Relaxed structures from a DFT study of interstitial H near the interface of Si2N2O on Si(001)

They can include metastable forms and reference structures, such as a clean host or a free molecule. Learned potentials proposed many of the starting structures, and made any amorphous part.

A periodic cell (H9N50O25Si161, charge +1), relaxed in r2SCAN:
245
Lattice="11.5491 0 0 0 11.5491 0 -0.0578 0.2343 28.0609" pbc="T T T"
O 7.359 7.476 0.098
N 11.324 0.285 0.178
N 3.509 3.343 0.359
Si 6.56 11.532 0.673
Si 9.502 3.906 0.8
Si 1.404 0.36 0.918
Si 5.107 3.719 0.927
Si 5.897 7.645 0.866
Si 1.372 7.78 0.913
Si 9.712 0.11 1.016
Si 10.485 7.803 0.993
Si 2.091 4.039 1.152
Si 1.9 9.821 2.043
Si 5.832 1.838 2.113
Si 9.624 5.885 2.112
Si 5.984 9.668 2.086
Si 5.59 5.728 2.192
Si 9.539 2.057 2.303
Si 9.76 9.669 2.253
Si 1.684 2.109 2.43
Si 1.93 5.997 2.375
Si 3.911 9.777 3.371
Si 3.822 1.929 3.495
Si 7.641 5.826 3.462
Si 7.625 1.998 3.618
Si 11.485 5.784 3.614
Si 7.79 9.628 3.575
Si 0.096 9.757 3.62
Si 3.834 5.942 3.699
Si 11.382 2.049 3.773
Si 3.837 0.054 4.889
Si 3.842 3.894 4.877
Si 7.676 3.951 4.913
Si 7.684 7.716 4.923
Si -0.01 7.776 4.926
Si 3.875 7.913 4.914
Si 7.702 11.584 4.924
Si 11.52 0.076 5.028
Si 11.484 3.96 5.067
Si 1.936 0.075 6.303
Si 5.761 0.065 6.266
Si 1.939 3.901 6.281
Si 5.747 3.945 6.261
Si 9.547 3.943 6.349
Si 1.934 7.796 6.274
Si 5.771 7.813 6.307
Si 9.608 7.757 6.304
Si 9.583 11.601 6.345
Si 5.765 2.015 7.616
Si 1.948 5.837 7.616
Si 5.738 5.851 7.644
Si 1.929 2.001 7.657
Si 9.585 2.001 7.674
Si 9.591 5.848 7.697
Si 1.906 9.703 7.664
Si 5.765 9.73 7.674
Si 9.58 9.68 7.693
Si -0.014 2.003 9
Si 3.852 2.025 9
Si 7.66 2.009 9.02
Si 0.017 5.805 8.984
Si 3.827 5.823 9.021
Si 7.653 5.839 9.033
Si -0.014 9.694 9.025
Si 3.834 9.717 9.03
Si 7.661 9.724 9.062
Si 0.009 7.724 10.325
Si 3.829 7.757 10.34
Si -0.014 0.096 10.366
Si 3.84 0.129 10.372
Si 7.663 0.121 10.413
Si -0.001 3.902 10.399
Si 3.821 3.907 10.421
Si 7.664 3.905 10.416
Si 7.646 7.767 10.365
Si 9.617 7.727 11.638
Si 9.618 0.106 11.729
Si 1.915 0.164 11.725
Si 5.724 7.725 11.716
Si 1.919 7.758 11.698
Si 5.731 0.128 11.778
Si 1.897 3.898 11.817
Si 5.737 3.882 11.795
Si 9.616 3.893 11.763
Si 9.628 9.654 12.947
Si 1.907 9.741 12.954
Si 5.698 9.677 12.992
Si 5.749 5.813 13.12
Si 1.923 5.87 13.117
Si 9.577 5.858 13.059
Si 9.659 1.981 13.178
Si 1.89 1.996 13.262
Si 5.723 2.01 13.258
Si 7.673 9.54 14.207
Si 3.772 9.695 14.339
Si 0.002 9.821 14.278
Si 11.494 5.985 14.39
Si 7.737 1.936 14.528
Si 3.851 5.796 14.51
Si 7.68 5.773 14.47
Si 3.789 1.984 14.707
Si 11.517 2.035 14.69
Si 7.665 11.366 15.595
Si 7.6 7.745 15.732
Si 3.777 7.799 15.717
Si -0.02 7.991 15.664
Si 0 4.181 15.849
Si 7.822 3.884 15.903
Si 3.794 11.441 15.907
Si 11.436 11.488 15.936
Si 3.803 3.998 16.086
Si 9.559 8.214 16.905
Si 5.844 10.682 16.881
Si 1.855 7.861 17.076
Si 5.649 8.168 17.058
Si 5.893 3.667 17.217
Si 1.822 11.102 17.249
Si 9.37 11.112 17.169
Si 9.737 4.408 17.322
Si 1.795 4.635 17.326
O 9.308 0.999 18.014
N 1.688 6.296 18.028
N 1.904 9.443 17.975
N 9.103 9.581 18.056
N 6.08 2.188 18.255
H 10.075 3.343 18.291
O 5.314 7.264 18.434
O 1.483 3.506 18.503
Si 9.766 6.57 18.456
N 1.92 0.657 18.602
N 6.301 4.686 18.622
Si 6.148 0.488 18.703
N 8.255 7.139 19.086
Si 1.717 2.2 19.419
Si 5.496 5.97 19.418
Si 8.847 1.452 19.486
Si 6.632 3.256 19.498
Si 8.295 8.834 19.469
N 11.017 7.037 19.642
N 4.85 11.205 19.588
Si 3.31 0.339 19.697
Si 1.111 6.547 19.675
Si 1.651 9.449 19.675
N 7.491 0.469 19.859
H 7.914 6.657 19.913
O 6.813 9.376 19.931
N 3.358 2.043 19.973
N 8.233 3.009 19.971
N 4.102 5.129 20.002
O 0.073 9.654 20.025
N 2.099 7.904 20.335
O 10.105 1.163 20.475
N 2.521 10.622 20.599
Si 4.109 3.405 20.662
Si 10.846 8.394 20.711
Si 5.495 9.995 20.725
O 5.702 3.107 20.841
N 1.33 5.311 20.79
O 6.267 6.459 20.831
N 9.223 8.763 20.942
N 0.791 2.489 20.95
Si 2.993 5.466 21.245
N 4.718 8.575 21.424
Si 7.463 0.316 21.565
Si 10.83 2.08 21.6
Si 8.405 3.252 21.683
O 10.015 3.493 21.821
Si 1.332 3.904 21.787
Si 3.066 8.118 21.798
N 3.049 3.87 21.882
N 5.999 11.121 21.975
H 7.652 4.409 22.145
Si 5.896 7.439 22.097
O -0.02 8.204 22.181
Si 2.412 10.767 22.267
N 8.677 10.944 22.319
N 8.019 1.743 22.478
N 3.042 6.575 22.522
Si 8.669 9.261 22.472
N 7.149 8.469 22.746
O 1.051 11.413 22.817
O 3.587 11.718 22.752
N 2.583 9.25 22.977
Si 5.119 0.314 23.21
N 10.73 1.417 23.243
Si 9.114 0.672 23.352
N 5.159 2.027 23.376
H 6.034 2.533 23.376
N 0.792 4.252 23.452
N 5.371 6.375 23.464
H 6.74 8.854 23.598
Si 11.111 8.085 23.738
O 7.944 6.076 23.841
Si 0.823 1.065 23.873
N 10.54 6.508 23.931
N 9.731 9.124 23.914
N 2.191 2.111 23.967
Si 3.765 5.971 23.993
Si 3.87 2.607 24.292
N 3.484 4.309 24.447
Si 11.324 5.12 24.437
Si 6.528 5.983 24.604
Si 2.21 9.358 24.633
Si 1.882 3.665 24.673
Si 9.204 5.974 24.8
N 5.423 11.354 24.808
N 0.879 8.233 24.852
H 1.818 10.705 24.926
N 8.565 11.576 24.905
N 9.861 4.377 25.029
H 5.223 10.412 25.122
H 10.023 1.848 25.15
O 6.59 4.489 25.238
Si 9.213 10.021 25.281
O 0.555 0.694 25.443
N 3.201 6.784 25.413
O 3.47 9.297 25.727
O 6.432 7.134 25.76
N 0.649 5.555 25.9
Si 1.508 6.999 25.887
N 4.122 2.078 25.965
Si 5.414 0.98 26.053
N 6.867 1.971 26.107
O 8.075 9.209 26.117
N 9.846 1.803 26.166
O 8.909 6.697 26.226
Si 8.232 0.983 26.338
N 1.617 3.245 26.343
O 10.419 10.466 26.307
Si 9.757 3.565 26.501
Si 11.04 0.406 26.579
Si 6.876 3.632 26.605
Si 7.692 7.716 26.602
Si 3.557 7.948 26.65
Si 2.944 2.447 27.149
Si 0.809 4.438 27.278
N 8.364 3.854 27.422
N 1.995 7.691 27.395
O 5.482 11.679 27.449
O 5.775 4.24 27.571
H 10.02 8.167 27.641
N 10.793 4.005 27.746
O 4.724 8.031 27.728
O 2.404 1.024 27.786
N 8.196 0.368 27.976

A periodic cell (H9N50O25Si161, charge +1), relaxed in r2SCAN:
245
Lattice="11.5491 0 0 0 11.5491 0 -0.0578 0.2343 28.0609" pbc="T T T"
O 7.358 7.435 0.115
N 11.329 0.236 0.183
N 3.51 3.343 0.376
Si 9.498 3.908 0.737
Si 6.538 11.484 0.698
Si 1.393 0.333 0.911
Si 5.112 3.707 0.938
Si 5.89 7.631 0.869
Si 1.365 7.771 0.925
Si 9.708 0.095 1.017
Si 10.48 7.803 1
Si 2.083 4.026 1.165
Si 5.82 1.815 2.118
Si 9.623 5.87 2.091
Si 5.97 9.639 2.11
Si 1.903 9.808 2.053
Si 5.58 5.717 2.196
Si 9.532 2.064 2.269
Si 9.762 9.666 2.267
Si 1.676 2.086 2.428
Si 1.922 5.986 2.382
Si 3.904 9.756 3.388
Si 3.813 1.918 3.497
Si 7.642 5.817 3.453
Si 7.628 1.99 3.605
Si 11.474 5.775 3.611
Si 7.79 9.616 3.583
Si 0.098 9.746 3.63
Si 3.827 5.93 3.705
Si 11.366 2.044 3.758
Si 3.834 0.044 4.893
Si 3.836 3.882 4.88
Si 7.672 3.941 4.905
Si 7.686 7.703 4.924
Si 11.537 7.765 4.93
Si 3.87 7.898 4.927
Si 7.702 11.581 4.921
Si 11.515 0.074 5.024
Si 11.479 3.949 5.062
Si 1.931 0.071 6.303
Si 5.761 0.061 6.265
Si 1.932 3.896 6.282
Si 5.746 3.939 6.259
Si 9.542 3.938 6.345
Si 9.607 7.75 6.308
Si 1.928 7.786 6.283
Si 5.772 7.803 6.31
Si 9.581 11.596 6.345
Si 5.764 2.01 7.616
Si 1.944 5.828 7.621
Si 5.738 5.843 7.646
Si 1.926 1.997 7.659
Si 9.583 1.997 7.673
Si 9.59 5.841 7.699
Si 1.902 9.699 7.664
Si 5.766 9.725 7.672
Si 9.579 9.676 7.693
Si -0.017 2.001 9.002
Si 3.851 2.024 9
Si 7.659 2.008 9.02
Si 0.014 5.801 8.989
Si 3.827 5.819 9.023
Si 7.653 5.835 9.035
Si -0.016 9.692 9.027
Si 3.833 9.715 9.027
Si 7.661 9.723 9.062
Si 0.008 7.723 10.328
Si 3.83 7.756 10.34
Si -0.014 0.095 10.368
Si 3.841 0.127 10.372
Si 7.664 0.12 10.414
Si -0.001 3.899 10.403
Si 3.821 3.905 10.423
Si 7.665 3.903 10.418
Si 7.647 7.765 10.364
Si 9.616 7.729 11.64
Si 9.618 0.107 11.731
Si 1.916 0.165 11.727
Si 5.726 7.727 11.715
Si 1.921 7.759 11.699
Si 5.732 0.129 11.778
Si 1.897 3.899 11.82
Si 5.739 3.882 11.797
Si 9.616 3.894 11.767
Si 1.91 9.743 12.956
Si 5.703 9.679 12.992
Si 9.628 9.656 12.95
Si 5.751 5.816 13.12
Si 1.924 5.872 13.12
Si 9.578 5.86 13.06
Si 9.661 1.983 13.181
Si 1.894 1.997 13.265
Si 5.726 2.012 13.26
Si 7.674 9.546 14.213
Si 3.778 9.699 14.339
Si 0.003 9.825 14.28
Si 11.494 5.992 14.392
Si 7.739 1.939 14.532
Si 3.855 5.804 14.512
Si 7.682 5.777 14.472
Si -0.029 2.041 14.693
Si 3.794 1.99 14.71
Si 7.667 11.371 15.604
Si 7.602 7.748 15.735
Si 3.779 7.806 15.721
Si -0.02 7.998 15.669
Si 7.828 3.888 15.906
Si 0.004 4.19 15.85
Si 3.803 11.446 15.907
Si 11.44 11.494 15.938
Si 3.813 4.007 16.088
Si 9.559 8.217 16.912
Si 5.848 10.686 16.891
Si 1.856 7.874 17.079
Si 5.653 8.173 17.061
Si 5.904 3.674 17.225
Si 1.831 11.112 17.244
Si 9.376 11.111 17.173
Si 9.743 4.415 17.325
Si 1.805 4.658 17.316
O 9.321 0.995 18.032
N 1.694 6.311 18.033
N 1.901 9.456 17.981
N 9.101 9.585 18.066
N 6.095 2.19 18.268
H 10.074 3.35 18.3
O 5.323 7.269 18.44
O 1.498 3.531 18.497
Si 9.768 6.576 18.463
N 1.943 0.679 18.589
N 6.318 4.691 18.635
Si 6.149 0.488 18.716
N 8.259 7.146 19.104
Si 1.749 2.221 19.392
Si 5.512 5.98 19.427
Si 8.848 1.44 19.497
Si 6.644 3.259 19.506
Si 8.294 8.842 19.481
N 4.852 11.213 19.611
Si 3.314 0.351 19.704
Si 1.118 6.558 19.68
N 11.02 7.037 19.652
Si 1.645 9.46 19.678
N 7.496 0.466 19.882
H 7.927 6.667 19.935
N 3.377 2.06 19.974
N 8.244 2.997 19.991
N 4.119 5.139 20.012
O 6.813 9.381 19.956
O 0.069 9.656 20.042
N 2.101 7.919 20.341
O 10.111 1.14 20.497
N 2.495 10.649 20.6
Si 4.128 3.419 20.673
Si 10.842 8.392 20.723
N 1.349 5.322 20.797
O 6.269 6.481 20.842
Si 5.497 10.008 20.751
N 0.815 2.51 20.926
O 5.72 3.114 20.854
N 9.223 8.783 20.952
Si 3.011 5.484 21.255
Si 10.858 2.111 21.535
N 4.714 8.597 21.454
Si 7.466 0.321 21.586
Si 8.399 3.254 21.697
O 10.02 3.489 21.825
Si 1.361 3.915 21.791
Si 3.057 8.14 21.809
N 3.07 3.885 21.894
N 6.004 11.135 22.001
H 7.667 4.425 22.149
Si 5.9 7.453 22.116
O -0.033 8.184 22.193
Si 2.373 10.797 22.265
N 8.702 10.963 22.341
N 8.017 1.758 22.522
N 3.049 6.596 22.532
Si 8.677 9.266 22.491
O 3.571 11.729 22.738
N 7.162 8.468 22.768
O 1.013 11.495 22.809
N 2.533 9.277 22.973
Si 5.097 0.324 23.229
N 10.75 1.543 23.299
N 5.168 2.037 23.391
H 6.062 2.508 23.412
Si 9.015 0.653 23.45
N 0.803 4.222 23.451
N 5.383 6.387 23.472
H 6.796 8.78 23.669
H 10.484 2.429 23.755
Si 11.094 8.062 23.752
O 7.949 6.025 23.857
N 10.533 6.481 23.942
N 9.728 9.117 23.923
Si 0.925 1.084 23.956
N 2.251 2.136 23.996
Si 3.778 6.001 24.005
Si 3.917 2.643 24.341
Si 11.338 5.104 24.438
N 3.505 4.341 24.464
Si 6.528 5.949 24.614
Si 2.171 9.361 24.637
Si 1.91 3.697 24.705
Si 9.209 5.909 24.817
N 5.376 11.355 24.824
N 0.865 8.215 24.858
H 1.742 10.703 24.904
N 8.482 11.527 24.943
N 9.895 4.312 25.003
H 5.189 10.409 25.129
O 6.547 4.446 25.225
Si 9.211 10.002 25.308
N 3.212 6.821 25.412
O 0.583 0.734 25.487
O 3.42 9.333 25.74
O 6.451 7.092 25.776
N 0.698 5.523 25.875
Si 1.518 6.992 25.892
N 4.149 2.096 25.999
Si 5.416 0.964 26.089
N 6.865 1.943 26.148
O 8.104 9.152 26.143
O 8.923 6.637 26.242
N 9.793 1.726 26.289
O 10.432 10.493 26.269
Si 8.25 0.973 26.407
N 1.641 3.237 26.357
Si 9.765 3.424 26.463
Si 10.98 0.476 26.569
Si 6.873 3.612 26.609
Si 7.713 7.662 26.625
Si 3.547 7.979 26.66
Si 2.955 2.438 27.176
Si 0.805 4.416 27.283
N 8.373 3.868 27.368
N 1.992 7.682 27.404
O 5.457 11.641 27.469
O 5.788 4.238 27.587
H 10.022 8.175 27.646
N 10.79 3.978 27.7
O 4.734 8.063 27.715
O 2.417 1.012 27.8
N 8.149 0.29 28.027

A periodic cell (H9N50O25Si161, net moment 1 μB), relaxed in r2SCAN:
245
Lattice="11.5491 0 0 0 11.5491 0 -0.0578 0.2343 28.0609" pbc="T T T"
O 7.356 7.435 0.113
N 11.328 0.236 0.181
N 3.507 3.339 0.366
Si 9.496 3.91 0.743
Si 6.54 11.485 0.706
Si 1.393 0.329 0.914
Si 5.109 3.701 0.941
Si 5.89 7.63 0.875
Si 1.362 7.769 0.926
Si 9.707 0.095 1.022
Si 10.483 7.802 1.001
Si 2.087 4.024 1.167
Si 5.819 1.812 2.118
Si 9.627 5.869 2.089
Si 5.966 9.64 2.11
Si 1.901 9.806 2.052
Si 5.584 5.711 2.194
Si 9.534 2.066 2.268
Si 9.758 9.664 2.267
Si 1.678 2.084 2.426
Si 1.922 5.986 2.38
Si 7.644 5.819 3.446
Si 3.904 9.755 3.384
Si 3.813 1.922 3.498
Si 7.628 1.991 3.602
Si 11.474 5.779 3.609
Si 7.788 9.618 3.582
Si 0.096 9.744 3.63
Si 3.828 5.93 3.703
Si 11.367 2.04 3.754
Si 3.834 0.044 4.893
Si 3.834 3.883 4.884
Si 7.672 3.944 4.902
Si 7.685 7.703 4.925
Si 11.537 7.764 4.936
Si 3.872 7.899 4.928
Si 7.701 11.582 4.921
Si 11.516 0.074 5.024
Si 11.48 3.949 5.058
Si 1.932 0.072 6.305
Si 5.761 0.063 6.266
Si 1.93 3.899 6.284
Si 5.747 3.94 6.259
Si 9.543 3.938 6.343
Si 1.93 7.787 6.284
Si 5.773 7.804 6.312
Si 9.606 7.752 6.309
Si 9.581 11.597 6.344
Si 5.764 2.011 7.615
Si 1.941 5.831 7.623
Si 5.74 5.844 7.644
Si 1.925 1.998 7.659
Si 9.585 1.998 7.671
Si 9.59 5.843 7.695
Si 1.905 9.701 7.662
Si 5.764 9.725 7.67
Si 9.579 9.677 7.689
Si -0.016 2.003 9.004
Si 3.851 2.026 9
Si 7.66 2.008 9.02
Si 0.012 5.806 8.991
Si 3.827 5.82 9.023
Si 7.653 5.834 9.033
Si -0.015 9.694 9.024
Si 3.834 9.717 9.028
Si 7.662 9.722 9.059
Si 0.007 7.728 10.331
Si 3.831 7.757 10.341
Si -0.013 0.096 10.37
Si 3.841 0.128 10.372
Si 7.664 0.119 10.412
Si -0.001 3.903 10.405
Si 3.821 3.906 10.424
Si 7.666 3.904 10.419
Si 7.649 7.766 10.364
Si 9.616 7.732 11.642
Si 9.618 0.108 11.729
Si 1.918 0.169 11.726
Si 5.727 7.727 11.714
Si 1.921 7.761 11.699
Si 5.734 0.131 11.774
Si 1.898 3.901 11.818
Si 5.739 3.882 11.794
Si 9.616 3.894 11.765
Si 1.911 9.746 12.956
Si 5.703 9.68 12.99
Si 9.627 9.659 12.951
Si 5.752 5.816 13.118
Si 1.926 5.872 13.118
Si 9.579 5.86 13.061
Si 9.662 1.984 13.179
Si 1.894 2 13.264
Si 5.726 2.012 13.256
Si 7.673 9.549 14.216
Si 3.779 9.7 14.34
Si 0.004 9.825 14.28
Si 11.497 5.99 14.393
Si 7.739 1.942 14.532
Si 3.856 5.805 14.513
Si 7.682 5.778 14.473
Si -0.029 2.041 14.695
Si 3.796 1.992 14.711
Si 7.666 11.377 15.605
Si 7.601 7.749 15.736
Si 3.782 7.808 15.722
Si -0.02 7.997 15.667
Si 7.83 3.89 15.905
Si 0.007 4.186 15.851
Si 3.804 11.45 15.907
Si 11.441 11.494 15.938
Si 3.814 4.008 16.088
Si 9.56 8.219 16.909
Si 5.848 10.685 16.89
Si 1.857 7.874 17.076
Si 5.653 8.176 17.061
Si 5.904 3.672 17.219
Si 1.831 11.113 17.241
Si 9.376 11.111 17.17
Si 9.744 4.418 17.322
Si 1.809 4.659 17.312
O 9.322 0.994 18.035
N 1.695 6.312 18.036
N 1.903 9.457 17.984
N 9.1 9.586 18.069
N 6.094 2.188 18.27
H 10.07 3.359 18.306
O 5.324 7.269 18.442
O 1.504 3.535 18.501
Si 9.767 6.578 18.461
N 1.942 0.678 18.592
N 6.318 4.689 18.636
Si 6.148 0.486 18.714
N 8.26 7.146 19.107
Si 1.751 2.222 19.39
Si 5.513 5.979 19.425
Si 8.847 1.439 19.497
Si 6.643 3.258 19.505
Si 8.295 8.843 19.48
N 4.851 11.213 19.615
Si 3.313 0.351 19.705
Si 1.118 6.558 19.679
N 11.02 7.039 19.654
Si 1.646 9.46 19.678
N 7.495 0.465 19.883
H 7.93 6.668 19.939
N 3.377 2.059 19.977
N 8.242 2.995 19.992
N 4.12 5.139 20.013
O 6.814 9.381 19.963
O 0.07 9.657 20.046
N 2.102 7.919 20.343
O 10.109 1.141 20.5
N 2.496 10.648 20.602
Si 4.128 3.419 20.673
Si 10.843 8.392 20.724
N 1.348 5.324 20.798
O 6.268 6.48 20.843
Si 5.497 10.008 20.752
N 0.813 2.511 20.925
O 5.72 3.115 20.855
N 9.224 8.784 20.953
Si 3.011 5.484 21.254
Si 10.857 2.113 21.535
N 4.714 8.597 21.456
Si 7.466 0.321 21.586
Si 8.397 3.253 21.697
O 10.017 3.49 21.825
Si 1.361 3.916 21.791
Si 3.057 8.14 21.81
N 3.07 3.886 21.894
N 6.003 11.135 22.004
H 7.664 4.423 22.149
Si 5.9 7.452 22.116
O -0.032 8.184 22.195
Si 2.372 10.796 22.267
N 8.701 10.963 22.341
N 8.015 1.757 22.523
N 3.05 6.595 22.532
Si 8.678 9.266 22.491
O 3.57 11.727 22.743
N 7.164 8.465 22.77
O 1.012 11.495 22.809
N 2.531 9.276 22.975
Si 5.097 0.323 23.232
N 10.749 1.544 23.298
N 5.164 2.037 23.39
H 6.059 2.506 23.42
N 0.801 4.223 23.448
Si 9.014 0.653 23.451
N 5.384 6.385 23.472
H 6.807 8.763 23.679
H 10.483 2.429 23.756
Si 11.094 8.062 23.753
O 7.949 6.022 23.855
N 10.532 6.481 23.942
N 9.729 9.117 23.923
Si 0.923 1.085 23.955
N 2.247 2.138 23.993
Si 3.778 6 24.005
Si 3.913 2.641 24.343
Si 11.339 5.103 24.438
N 3.503 4.34 24.464
Si 6.528 5.947 24.614
Si 2.171 9.358 24.64
Si 1.906 3.7 24.708
Si 9.209 5.907 24.816
N 5.379 11.355 24.825
N 0.865 8.212 24.859
H 1.739 10.699 24.906
N 8.48 11.526 24.942
N 9.895 4.312 25
H 5.196 10.408 25.13
O 6.544 4.445 25.224
Si 9.21 10.002 25.309
N 3.215 6.822 25.41
O 0.581 0.731 25.484
O 3.421 9.331 25.739
O 6.453 7.092 25.773
N 0.704 5.517 25.87
Si 1.521 6.989 25.894
N 4.145 2.09 25.996
Si 5.417 0.963 26.092
N 6.864 1.943 26.142
O 8.101 9.151 26.138
O 8.923 6.636 26.239
N 9.793 1.727 26.281
O 10.433 10.493 26.265
Si 8.25 0.974 26.408
N 1.636 3.231 26.355
Si 9.763 3.424 26.463
Si 10.98 0.476 26.571
Si 6.872 3.61 26.61
Si 7.713 7.662 26.627
Si 3.548 7.978 26.662
Si 2.951 2.433 27.176
Si 0.805 4.412 27.287
N 8.372 3.868 27.363
N 1.995 7.679 27.402
O 5.461 11.643 27.47
O 5.782 4.23 27.584
H 10.017 8.179 27.648
N 10.787 3.98 27.697
O 4.739 8.061 27.711
O 2.413 1.006 27.794
N 8.152 0.291 28.023

A periodic cell (H9N50O25Si161, charge -1), relaxed in r2SCAN:
245
Lattice="11.5491 0 0 0 11.5491 0 -0.0578 0.2343 28.0609" pbc="T T T"
N 11.305 0.25 0.147
O 7.345 7.416 0.105
N 3.486 3.355 0.374
Si 9.487 3.879 0.694
Si 6.523 11.479 0.675
Si 5.883 7.614 0.848
Si 1.351 0.352 0.875
Si 5.088 3.709 0.935
Si 1.349 7.77 0.908
Si 9.684 0.096 0.962
Si 10.465 7.796 0.989
Si 2.049 4.033 1.14
Si 1.882 9.819 2.027
Si 5.793 1.807 2.106
Si 9.619 5.848 2.062
Si 5.952 9.632 2.089
Si 9.512 2.05 2.248
Si 5.57 5.713 2.196
Si 9.749 9.673 2.237
Si 1.653 2.093 2.41
Si 1.908 5.987 2.37
Si 7.641 5.808 3.437
Si 3.886 9.754 3.367
Si 3.789 1.917 3.483
Si 7.609 1.985 3.586
Si 11.459 5.774 3.597
Si 7.778 9.613 3.559
Si 0.08 9.748 3.608
Si 11.344 2.043 3.742
Si 3.811 5.929 3.696
Si 3.818 0.042 4.879
Si 3.82 3.88 4.871
Si 7.662 3.934 4.893
Si 7.678 7.7 4.905
Si 11.523 7.767 4.914
Si 3.854 7.899 4.914
Si 7.688 11.577 4.905
Si 11.501 0.074 5.008
Si 11.466 3.947 5.05
Si 5.734 3.938 6.248
Si 1.917 0.07 6.293
Si 5.747 0.06 6.252
Si 1.917 3.896 6.274
Si 9.531 3.937 6.337
Si 1.913 7.787 6.273
Si 5.762 7.803 6.293
Si 9.596 7.751 6.297
Si 9.568 11.596 6.332
Si 5.754 2.01 7.607
Si 1.931 5.829 7.615
Si 5.728 5.844 7.636
Si 1.915 1.996 7.652
Si 9.573 1.996 7.666
Si 9.58 5.842 7.691
Si 1.89 9.7 7.657
Si 5.756 9.724 7.661
Si 9.569 9.678 7.685
Si 3.841 2.025 8.994
Si 7.65 2.01 9.014
Si 11.523 2.003 8.998
Si 0.004 5.805 8.988
Si 3.817 5.821 9.017
Si 7.643 5.838 9.029
Si 3.824 9.716 9.02
Si 11.523 9.694 9.024
Si 7.651 9.725 9.055
Si 0 7.726 10.329
Si 3.821 7.759 10.337
Si -0.022 0.097 10.368
Si 3.834 0.129 10.368
Si 7.656 0.123 10.41
Si -0.009 3.901 10.403
Si 3.814 3.907 10.42
Si 7.657 3.906 10.415
Si 7.64 7.769 10.361
Si 9.608 7.736 11.644
Si 9.61 0.112 11.732
Si 1.911 0.169 11.727
Si 5.719 7.731 11.714
Si 1.915 7.766 11.702
Si 5.725 0.133 11.776
Si 1.892 3.902 11.821
Si 5.731 3.885 11.798
Si 9.607 3.897 11.768
Si 5.696 9.683 12.992
Si 9.622 9.664 12.956
Si 1.905 9.751 12.963
Si 5.747 5.821 13.121
Si 1.923 5.877 13.123
Si 9.57 5.865 13.064
Si 9.654 1.986 13.185
Si 1.891 2 13.27
Si 5.721 2.014 13.263
Si 7.666 9.552 14.217
Si 3.777 9.711 14.346
Si -0.002 9.838 14.289
Si 11.49 6 14.392
Si 7.734 1.938 14.54
Si 3.856 5.81 14.52
Si 7.675 5.778 14.482
Si 3.792 1.992 14.72
Si 11.516 2.046 14.698
Si 7.657 11.37 15.616
Si 3.78 7.818 15.726
Si 7.6 7.755 15.74
Si -0.022 8.006 15.671
Si 7.824 3.887 15.916
Si 0.006 4.2 15.851
Si 3.806 11.448 15.925
Si 11.434 11.503 15.956
Si 3.823 4.011 16.097
Si 9.559 8.222 16.917
Si 5.85 10.707 16.937
Si 1.855 7.885 17.086
Si 5.654 8.189 17.071
Si 9.361 11.12 17.194
Si 5.911 3.657 17.256
Si 9.744 4.413 17.328
Si 1.811 4.666 17.32
Si 1.83 11.123 17.266
O 9.28 1.004 18.025
N 1.697 6.322 18.025
N 1.893 9.461 17.982
N 9.099 9.582 18.063
N 6.104 2.19 18.291
H 10.08 3.339 18.284
O 5.322 7.264 18.424
O 1.506 3.524 18.47
Si 9.774 6.573 18.465
N 1.947 0.683 18.598
N 6.322 4.692 18.637
Si 6.185 0.497 18.788
N 8.25 7.134 19.071
Si 1.742 2.233 19.414
Si 5.509 5.979 19.424
Si 8.867 1.458 19.525
Si 6.662 3.267 19.536
Si 8.291 8.827 19.491
N 11.024 7.037 19.64
Si 3.324 0.358 19.728
Si 1.123 6.568 19.685
Si 1.632 9.469 19.69
N 4.872 11.23 19.656
N 7.53 0.464 19.924
H 7.918 6.651 19.902
O 6.811 9.377 19.929
N 3.387 2.073 19.951
N 8.248 3.01 20
N 4.108 5.148 19.983
O 0.049 9.645 20.025
N 2.099 7.93 20.342
O 10.181 1.21 20.436
N 2.49 10.648 20.596
Si 4.127 3.427 20.664
Si 10.833 8.385 20.731
N 1.357 5.332 20.784
O 6.262 6.48 20.832
Si 5.542 10.024 20.793
N 0.837 2.534 20.913
O 5.712 3.138 20.861
N 9.205 8.713 20.952
Si 3.015 5.493 21.243
N 4.719 8.604 21.439
Si 10.87 2.149 21.585
Si 7.581 0.323 21.669
Si 8.456 3.225 21.739
O 10.055 3.578 21.73
Si 1.364 3.922 21.788
Si 3.069 8.153 21.815
N 3.08 3.901 21.882
N 6.086 11.128 22.036
Si 5.888 7.45 22.113
H 7.667 4.367 22.185
O -0.036 8.201 22.198
Si 2.427 10.803 22.274
N 8.79 10.909 22.331
N 8.168 1.717 22.535
N 3.057 6.601 22.519
Si 8.675 9.237 22.5
O 3.65 0.211 22.612
N 7.133 8.471 22.738
O 1.102 11.45 22.864
N 2.589 9.286 22.996
Si 5.14 0.33 23.219
N 10.857 1.602 23.197
N 5.212 2.039 23.409
N 0.85 4.282 23.446
Si 9.383 0.531 23.502
H 6.111 2.501 23.464
N 5.373 6.39 23.473
H 6.758 8.822 23.62
Si 11.054 8.032 23.752
Si 0.836 1.132 23.887
O 7.936 6.036 23.856
N 10.53 6.44 23.905
N 2.26 2.129 23.966
Si 3.771 5.985 23.997
N 9.626 8.962 23.959
H 10.418 11.127 24.084
Si 3.92 2.623 24.319
N 3.528 4.327 24.448
Si 11.314 5.065 24.429
Si 6.522 5.964 24.616
Si 2.144 9.365 24.645
Si 1.93 3.675 24.658
Si 9.204 5.91 24.806
N 0.849 8.198 24.837
N 5.272 11.358 24.828
N 8.311 11.489 24.941
N 9.865 4.315 25.005
H 1.694 10.681 24.98
H 5.151 10.4 25.124
O 6.529 4.466 25.242
Si 9.195 10.048 25.26
N 3.181 6.78 25.416
O 0.586 0.775 25.468
O 3.408 9.297 25.743
O 6.442 7.117 25.77
N 0.612 5.549 25.904
Si 1.479 6.98 25.879
N 4.134 2.109 26
Si 5.381 0.961 26.086
N 6.818 1.945 26.18
O 8.912 6.629 26.238
O 8.129 9.165 26.181
Si 8.19 0.921 26.341
N 9.738 1.685 26.268
N 1.647 3.275 26.328
O 10.394 10.478 26.31
Si 9.735 3.377 26.419
Si 10.958 0.465 26.505
Si 6.85 3.609 26.609
Si 7.721 7.683 26.606
Si 3.523 7.945 26.649
Si 2.936 2.459 27.15
Si 0.766 4.415 27.251
N 8.359 3.853 27.357
N 1.966 7.67 27.398
O 5.419 11.63 27.472
O 5.787 4.257 27.608
H 10.014 8.16 27.636
N 10.777 3.901 27.68
O 4.697 8.017 27.726
O 2.395 1.041 27.797
N 8.111 0.287 28.026
